Relaxed surfaces of SnZnIn22O32 (P-42m)

Miller indices refer to the conventional cell with roughly a = 9.2 Å, c = 9.2 Å. A slab's termination, or an adsorbate's site, needn't be the most stable one. Unless it was free, the lattice is the bulk crystal's, which may come from another functional.

A (111) slab (44 In, 64 O, 2 Sn and 2 Zn atoms), relaxed in PBEsol with the first 44 atoms held:
112
Lattice="13.063 0 0 6.5329 11.3121 0 0 0 24.3494" pbc="T T F"
O 0.015 0.009 10.838
O 6.523 0.031 11.012
O 3.289 5.634 11.012
O 5.057 2.919 11.128
O 8.012 2.901 11.102
O 11.586 2.887 11.111
O 14.545 2.905 11.137
O 6.519 5.487 11.102
O 13.082 5.502 11.094
O 9.783 5.647 11.105
O 8.294 8.59 11.111
O 11.307 8.577 11.094
O 14.843 8.568 11.098
O 17.821 8.583 11.118
O 9.79 11.143 11.137
O 16.345 11.141 11.118
In 3.275 1.891 11.836
In 9.793 1.891 11.835
In 6.535 7.535 11.835
In 13.067 7.543 11.847
In 6.575 3.795 12.503
In 13.026 3.823 12.508
In 9.825 9.368 12.508
In 16.308 9.414 12.514
Sn 0.003 0.002 13.171
In 6.534 0.002 13.171
In 3.269 5.658 13.171
Zn 9.801 5.658 13.171
O 8.108 4.68 13.841
O 6.545 2.047 13.863
O 13.053 2.204 13.942
O 5.046 4.644 13.863
O 11.494 4.7 13.87
O 14.555 4.667 13.896
O 9.818 7.602 13.87
O 16.312 7.686 13.914
O 8.436 10.202 13.942
O 11.321 10.27 13.896
O 14.813 10.282 13.914
O 3.257 1.88 14.019
O 9.811 1.862 14.011
O 6.519 7.565 14.011
O 13.083 7.552 14.022
O 17.698 10.217 13.963
In 0.057 0.033 6.905
In 6.464 0.043 6.938
In 3.269 5.576 6.938
In 9.775 5.643 6.972
In 9.783 1.909 7.722
In 6.545 7.517 7.722
Sn 13.051 7.534 7.688
O 11.553 0.886 8.54
Zn 3.269 1.887 8.523
O 6.545 9.562 8.54
O 1.612 0.931 8.587
O 4.938 0.919 8.647
O 8.005 0.854 8.594
O 3.265 3.816 8.647
O 9.81 3.929 8.635
O 4.743 6.505 8.594
O 8.309 6.53 8.635
O 11.392 6.576 8.68
O 14.746 6.557 8.655
O 13.053 9.491 8.655
O 6.557 3.785 8.823
O 13.049 3.797 8.832
O 9.813 9.401 8.832
O 16.322 9.422 8.808
In 13.066 1.899 9.719
In 8.179 10.365 9.719
In 17.966 10.371 9.709
In 6.53 1.905 9.759
In 4.915 4.702 9.759
In 8.185 4.725 9.813
In 11.415 4.725 9.825
In 14.692 4.701 9.776
In 9.8 7.522 9.825
In 16.333 7.545 9.764
In 11.419 10.372 9.776
In 14.702 10.37 9.764
In 4.903 2.83 15.238
In 8.184 2.852 15.207
In 6.562 5.661 15.207
In 13.038 5.658 15.246
In 11.42 8.461 15.246
In 11.431 2.877 15.253
In 14.68 2.855 15.282
In 8.208 8.46 15.253
In 14.692 8.481 15.298
In 17.945 8.481 15.3
In 9.814 11.284 15.282
In 16.318 11.298 15.3
O 6.54 3.776 16.14
O 13.06 3.809 16.236
O 9.83 9.404 16.236
O 1.715 0.99 16.309
O 4.83 0.996 16.308
O 8.229 1.011 16.301
O 11.358 1.006 16.307
O 3.278 3.685 16.308
O 9.789 3.667 16.324
In 9.807 5.661 16.324
O 4.99 6.621 16.301
O 8.071 6.643 16.324
O 14.605 6.634 16.334
O 11.53 6.656 16.349
O 6.551 9.332 16.307
O 13.049 9.329 16.334
O 16.304 9.412 16.265
In -0.001 -0.001 16.525
In 16.325 5.663 16.572
In 13.068 11.305 16.572

A (111) slab (44 In, 64 O, 2 Sn and 2 Zn atoms), relaxed in PBEsol with the first 44 atoms held:
112
Lattice="13.063 0 0 6.5329 11.3121 0 0 0 25.0056" pbc="T T F"
O 13.078 7.55 10.834
O 9.819 1.862 11.007
O 6.523 7.572 11.007
O 6.549 1.731 11.089
O 13.049 1.716 11.097
O 3.25 1.876 11.1
O 4.774 4.806 11.089
O 8.31 4.797 11.093
O 11.289 4.811 11.113
O 14.825 4.818 11.106
O 9.812 7.369 11.113
O 16.32 7.371 11.133
O 8.012 10.442 11.097
O 11.586 10.428 11.106
O 14.545 10.446 11.133
O 18.12 10.46 11.123
In 6.534 3.772 11.842
In 13.065 3.764 11.83
In 9.793 9.431 11.83
In 16.339 9.432 11.831
In 0.042 0.024 12.498
In 6.493 0.052 12.503
In 3.292 5.597 12.503
In 9.775 5.643 12.509
Zn 3.268 1.886 13.167
In 9.799 1.886 13.167
In 6.534 7.542 13.167
Sn 13.066 7.542 13.167
O 1.575 0.909 13.836
O 4.961 0.929 13.865
O 8.022 0.896 13.892
O 11.576 0.873 13.859
O 3.286 3.831 13.865
O 9.779 3.914 13.909
O 14.966 6.43 13.937
O 4.788 6.499 13.892
O 8.28 6.511 13.909
O 6.545 9.588 13.859
O 13.053 9.744 13.937
O 6.55 3.781 14.017
O 13.05 3.794 14.006
O 11.165 6.445 13.958
O 9.811 9.403 14.006
O 16.32 9.421 14.014
In 3.379 1.946 6.917
In 6.374 7.516 6.91
Sn 6.552 3.755 7.701
In 13.079 3.733 8.476
In 9.755 9.458 8.487
O 3.264 0.189 8.598
O 1.804 2.74 8.584
O 4.801 2.779 8.646
O 13.081 5.716 8.625
O 6.508 5.767 8.625
O 4.984 8.426 8.61
O 7.999 8.408 8.581
Zn 16.376 9.426 8.554
O 11.337 2.773 8.674
O 11.472 8.472 8.654
O 14.766 8.499 8.697
O 16.334 11.29 8.748
O 0.053 0.013 8.82
O 6.485 0.028 8.805
O 3.285 5.606 8.814
O 9.786 5.662 8.804
O 8.031 2.893 8.862
In 8.176 0.927 9.696
In 11.404 0.904 9.706
In 9.76 3.757 9.734
In 11.446 6.597 9.702
In 14.723 6.641 9.659
In 13.138 9.429 9.659
In 4.919 0.974 9.85
In 3.292 3.764 9.848
In 4.869 6.602 9.781
In 8.153 6.56 9.779
In 6.478 9.45 9.775
In 1.64 0.96 9.851
In 6.518 1.882 15.184
In 13.07 1.887 15.195
In 4.897 4.741 15.206
In 14.725 4.7 15.241
In 8.145 10.358 15.17
In 11.435 10.417 15.192
In 11.408 4.708 15.287
In 8.146 4.752 15.266
In 9.739 7.513 15.263
In 16.392 7.514 15.31
In 17.988 10.317 15.276
In 14.698 10.385 15.264
O 0.025 0.016 16.144
O 6.514 0.046 16.207
O 3.29 5.604 16.237
O 4.984 8.437 16.167
In 3.276 1.889 16.276
O 11.499 2.853 16.3
O 14.608 2.863 16.303
O 9.769 5.639 16.259
O 13.063 5.579 16.303
O 14.769 8.527 16.305
O 16.338 11.23 16.306
O 5.034 2.892 16.404
O 8.008 2.898 16.444
O 6.513 5.449 16.434
O 8.329 8.607 16.405
O 11.291 8.585 16.421
O 9.8 11.171 16.387
In 13.043 7.557 16.496
In 9.773 1.894 16.572
In 6.502 7.558 17.396
In 6.472 3.87 18.137
In 9.677 9.419 18.111
